Relaxed structures from a DFT study of N on O's site next to P on Si's site in SiO2 (P3221)

They can include metastable forms, forms that only their symmetry keeps from distorting, and reference structures, such as a clean host or a free molecule. Many lattices were held, and may come from another functional. Learned potentials proposed many of the starting structures, and made any amorphous part.

A supercell with the defect (1 N, 95 O, 1 P and 47 Si atoms, charge +1, net moment 1 μB), relaxed in HSE06:
144
Lattice="-12.2981 4.2602 0 -2.4596 -12.7805 0 7.3788 4.2602 10.8321" pbc="T T T"
Si -6.087 -10.518 -0.001
Si -3.638 -6.247 0.003
Si -1.188 -2.017 0.009
Si -8.548 2.246 0.005
O -4.629 -10.272 0.636
O -12.004 -6.022 0.646
O -7.083 -6.031 0.636
O -9.535 -1.753 0.642
O -4.614 -1.774 0.604
O -2.184 -5.975 0.67
O -12.034 2.478 0.682
O -7.106 2.49 0.666
O -2.166 -11.036 1.145
O -9.544 -6.775 1.151
O -4.625 -6.756 1.17
O -7.071 -2.477 1.157
O -2.171 -2.533 1.181
O -11.993 -2.44 1.174
O -9.565 1.72 1.164
O -4.631 1.763 1.16
Si -3.616 -10.763 1.789
Si -10.996 -6.529 1.798
Si -6.089 -6.528 1.806
Si -1.156 -6.487 1.782
Si -8.526 -2.255 1.8
Si -3.643 -2.265 1.79
Si -10.989 2.046 1.807
Si -6.083 1.995 1.814
O -6.601 -7.911 2.448
O -9.041 -3.643 2.434
O -11.523 -7.907 2.45
O -1.646 -7.799 2.539
O -4.164 -3.635 2.453
O 0.751 -3.631 2.5
O -6.59 0.608 2.456
O -1.681 0.649 2.456
O -3.516 -9.619 2.922
O -1.06 -5.272 2.931
O -3.567 -1.128 2.932
O -10.922 -5.403 2.955
O -6.033 -5.405 2.965
O 1.377 -1.15 2.998
O -8.481 -1.139 2.971
O -6.017 3.113 2.974
Si -7.532 -8.53 3.612
Si -2.615 -8.499 3.634
Si -9.97 -4.275 3.589
Si -5.105 -4.26 3.607
P -0.15 -4.229 3.588
Si -7.527 -0.007 3.616
Si -2.623 -0.004 3.587
Si -9.977 4.269 3.631
O -1.076 -3.198 4.238
O -10.908 -3.112 4.225
O -8.463 -7.387 4.261
O -3.575 -7.382 4.279
O -6.04 -3.124 4.256
O -8.471 1.135 4.253
O -3.542 1.105 4.293
O 1.374 1.139 4.268
N 0.839 -4.775 4.743
O -1.656 -0.691 4.694
O -1.684 -9.139 4.781
O -9.057 -4.883 4.767
O -4.155 -4.873 4.761
O -6.605 -0.628 4.785
O -9.045 3.637 4.782
O -4.131 3.622 4.763
Si -8.537 -6.265 5.416
Si 1.34 -6.305 5.421
Si -3.648 -6.248 5.423
Si -6.082 -2.01 5.423
Si -1.152 -2.01 5.426
Si -8.521 2.253 5.419
Si -3.612 2.253 5.427
Si 1.302 2.263 5.426
O -2.179 -5.985 6.041
O 0.312 -1.81 6.027
O -7.084 -6.008 6.06
O -9.524 -1.798 6.077
O -4.614 -1.788 6.051
O -7.065 2.488 6.058
O -2.149 2.501 6.052
O 2.759 2.515 6.062
O 0.26 -6.701 6.531
O -2.168 -2.547 6.539
O -4.628 -6.74 6.6
O -7.064 -2.507 6.603
O 2.772 -2.51 6.579
O -4.606 1.765 6.599
O 0.301 1.756 6.585
O -7.083 6.022 6.577
Si -6.093 -6.508 7.229
Si -1.194 -6.495 7.213
Si -3.619 -2.285 7.218
Si 1.317 -2.276 7.217
Si -6.069 1.996 7.229
Si -1.157 2.004 7.223
Si 3.76 2.004 7.222
Si -8.513 -2.272 7.255
O -1.695 -7.885 7.843
O 3.258 -7.907 7.899
O -4.119 -3.664 7.878
O 0.782 -3.652 7.855
O -6.588 0.615 7.873
O -1.682 0.623 7.864
O 3.234 0.624 7.862
O -4.153 4.886 7.86
O -6.029 -5.395 8.396
O -1.104 -5.389 8.377
O 3.833 -5.394 8.395
O -3.522 -1.157 8.363
O 1.358 -1.138 8.356
O -6.015 3.114 8.393
O -1.094 3.125 8.381
O 3.83 3.123 8.383
Si 2.301 -8.524 9.044
Si -5.078 -4.264 9.033
Si -0.157 -4.256 9.025
Si -7.524 0.006 9.037
Si -2.61 -0.006 9.025
Si 2.289 0.004 9.013
Si -5.076 4.26 9.021
Si -0.155 4.266 9.016
O 1.362 -7.378 9.67
O -6.003 -3.103 9.654
O -1.093 -3.109 9.653
O 3.847 -3.107 9.682
O -3.558 1.123 9.682
O 1.342 1.137 9.653
O -6.012 5.392 9.683
O -1.094 5.399 9.671
O -4.175 -4.893 10.217
O 0.77 -4.879 10.185
O -6.595 -0.607 10.207
O -1.679 -0.618 10.191
O 3.215 -0.615 10.182
O -4.127 3.647 10.178
O 5.678 3.63 10.217
O 0.794 3.65 10.165
Si -6.077 -2 10.828
Si -1.161 -2.003 10.827
Si -3.603 2.267 10.816
Si 1.298 2.264 10.808
